Relaxed crystal structures

AuIn2 (Fm-3m), relaxed in PBEsol:
{"group": "Fm-3m", "cell": {"a": 6.539}, "sites": [["Au", "4a", 0, 0, 0], ["In", "8c", 0.25, 0.25, 0.25]]}

Ta6AuIn (Pm-3), relaxed in r2SCAN:
{"group": "Pm-3", "cell": {"a": 5.252}, "sites": [["Au", "1a", 0, 0, 0], ["In", "1b", 0.5, 0.5, 0.5], ["Ta", "6f", 0.2475, 0, 0.5]]}

NaInPb6 (Fm-3m), relaxed in r2SCAN:
{"group": "Fm-3m", "cell": {"a": 9.844}, "sites": [["Na", "4a", 0, 0, 0], ["In", "4b", 0.5, 0.5, 0.5], ["Pb", "24d", 0, 0.25, 0.25]]}

NaInSn6 (Fm-3m), relaxed in r2SCAN:
{"group": "Fm-3m", "cell": {"a": 9.494}, "sites": [["Na", "4a", 0, 0, 0], ["In", "4b", 0.5, 0.5, 0.5], ["Sn", "24d", 0, 0.25, 0.25]]}

Zr6AuIn (Fm-3m), relaxed in r2SCAN:
{"group": "Fm-3m", "cell": {"a": 8.839}, "sites": [["Au", "4a", 0, 0, 0], ["In", "4b", 0.5, 0.5, 0.5], ["Zr", "24d", 0, 0.25, 0.25]]}

Ti6AuIn (Pm-3), relaxed in PBEsol:
{"group": "Pm-3", "cell": {"a": 5.104}, "sites": [["Au", "1a", 0, 0, 0], ["In", "1b", 0.5, 0.5, 0.5], ["Ti", "6f", 0.2443, 0, 0.5]]}

Ti2AuIn (I4/mmm), relaxed in r2SCAN:
{"group": "I4/mmm", "cell": {"a": 4.086, "c": 8.58}, "sites": [["Ti", "4d", 0, 0.5, 0.25], ["Au", "2a", 0, 0, 0], ["In", "2b", 0, 0, 0.5]]}

Ti2AuIn (I4/mmm), no spin, relaxed in r2SCAN:
{"group": "I4/mmm", "cell": {"a": 4.119, "c": 8.342}, "sites": [["Ti", "4d", 0, 0.5, 0.25], ["Au", "2a", 0, 0, 0], ["In", "2b", 0, 0, 0.5]]}

Zr2AuIn (I4/mmm), relaxed in PBEsol:
{"group": "I4/mmm", "cell": {"a": 4.32, "c": 8.549}, "sites": [["Zr", "4d", 0, 0.5, 0.25], ["Au", "2a", 0, 0, 0], ["In", "2b", 0, 0, 0.5]]}

NaInBi2 (P4/mmm), relaxed in r2SCAN:
{"group": "P4/mmm", "cell": {"a": 4.844, "c": 4.927}, "sites": [["Na", "1a", 0, 0, 0], ["In", "1c", 0.5, 0.5, 0], ["Bi", "2e", 0, 0.5, 0.5]]}

Ti6AuIn (Fm-3m), relaxed in r2SCAN:
{"group": "Fm-3m", "cell": {"a": 8.291}, "sites": [["Au", "4a", 0, 0, 0], ["In", "4b", 0.5, 0.5, 0.5], ["Ti", "24d", 0, 0.25, 0.25]]}

NaInPb6 (P-6m2), relaxed in r2SCAN:
{"group": "P-6m2", "cell": {"a": 6.927, "c": 5.741}, "sites": [["Na", "1c", "1/3", "2/3", 0], ["In", "1f", "2/3", "1/3", 0.5], ["Pb", "3j", 0.8313, 0.1687, 0], ["Pb", "3k", 0.1636, 0.8364, 0.5]]}

NaIn4Pb3 (P-6m2), relaxed in r2SCAN:
{"group": "P-6m2", "cell": {"a": 6.973, "c": 5.355}, "sites": [["Na", "1c", "1/3", "2/3", 0], ["In", "1f", "2/3", "1/3", 0.5], ["In", "3j", 0.8282, 0.1718, 0], ["Pb", "3k", 0.1615, 0.8385, 0.5]]}
